Relaxed structures from a DFT study of the reaction Si2H6* → 2 SiH3* on Mo(110) precovered with 8.9 Cl per nm²

They can include metastable forms and reference structures, such as a clean host or a free molecule. Learned potentials proposed many of the starting structures, and made any amorphous part.

A slab (Cl10Mo64), relaxed in rev-vdW-DF2 with the first 32 atoms held:
74
Lattice="10.9074 0 0 -3.6358 10.2836 0 0 0 25" pbc="T T F"
Mo 0 0 6
Mo 2.727 0 6
Mo 5.454 0 6
Mo 8.181 0 6
Mo -0.909 2.571 6
Mo 1.818 2.571 6
Mo 4.545 2.571 6
Mo 7.272 2.571 6
Mo -1.818 5.142 6
Mo 0.909 5.142 6
Mo 3.636 5.142 6
Mo 6.363 5.142 6
Mo -2.727 7.713 6
Mo 0 7.713 6
Mo 2.727 7.713 6
Mo 5.454 7.713 6
Mo 0.909 1.285 8.226
Mo 3.636 1.285 8.226
Mo 6.363 1.285 8.226
Mo 9.089 1.285 8.226
Mo 0 3.856 8.226
Mo 2.727 3.856 8.226
Mo 5.454 3.856 8.226
Mo 8.181 3.856 8.226
Mo -0.909 6.427 8.226
Mo 1.818 6.427 8.226
Mo 4.545 6.427 8.226
Mo 7.272 6.427 8.226
Mo -1.818 8.998 8.226
Mo 0.909 8.998 8.226
Mo 3.636 8.998 8.226
Mo 6.363 8.998 8.226
Mo 4.541 2.581 10.435
Mo 7.262 2.592 10.439
Mo 9.067 5.144 10.439
Mo 6.346 5.154 10.362
Mo 8.17 7.712 10.435
Mo -0.902 10.278 10.357
Mo 5.465 0.016 10.468
Mo -0.876 2.547 10.494
Mo 1.833 2.555 10.502
Mo 0.924 5.133 10.503
Mo 3.63 5.128 10.47
Mo -0.011 7.697 10.468
Mo 2.721 7.717 10.533
Mo 5.465 7.722 10.47
Mo -3.616 10.275 10.502
Mo 4.558 10.273 10.503
Mo 3.499 1.151 12.53
Mo -1.737 9.172 12.53
Mo 6.32 1.274 12.648
Mo 8.989 1.361 12.59
Mo -0.105 3.927 12.59
Mo 5.573 3.969 12.55
Mo 7.205 6.276 12.55
Mo -0.913 6.471 12.648
Mo 8.285 3.782 12.66
Mo 1.812 6.408 12.656
Mo 4.536 6.433 12.659
Mo 0.975 8.953 12.731
Mo 3.652 9.009 12.656
Mo 2.802 3.802 12.755
Mo 6.44 8.945 12.755
Mo 0.858 1.321 12.911
Cl 4.511 2.609 14.35
Cl 8.137 7.729 14.35
Cl 2.392 0.237 14.641
Cl 10.037 0.552 14.639
Cl 1.007 3.207 14.639
Cl 7.064 4.645 14.612
Cl 3.129 5.537 14.609
Cl 0.453 7.261 14.619
Cl 4.913 8.058 14.609
Cl 2.396 10.008 14.62
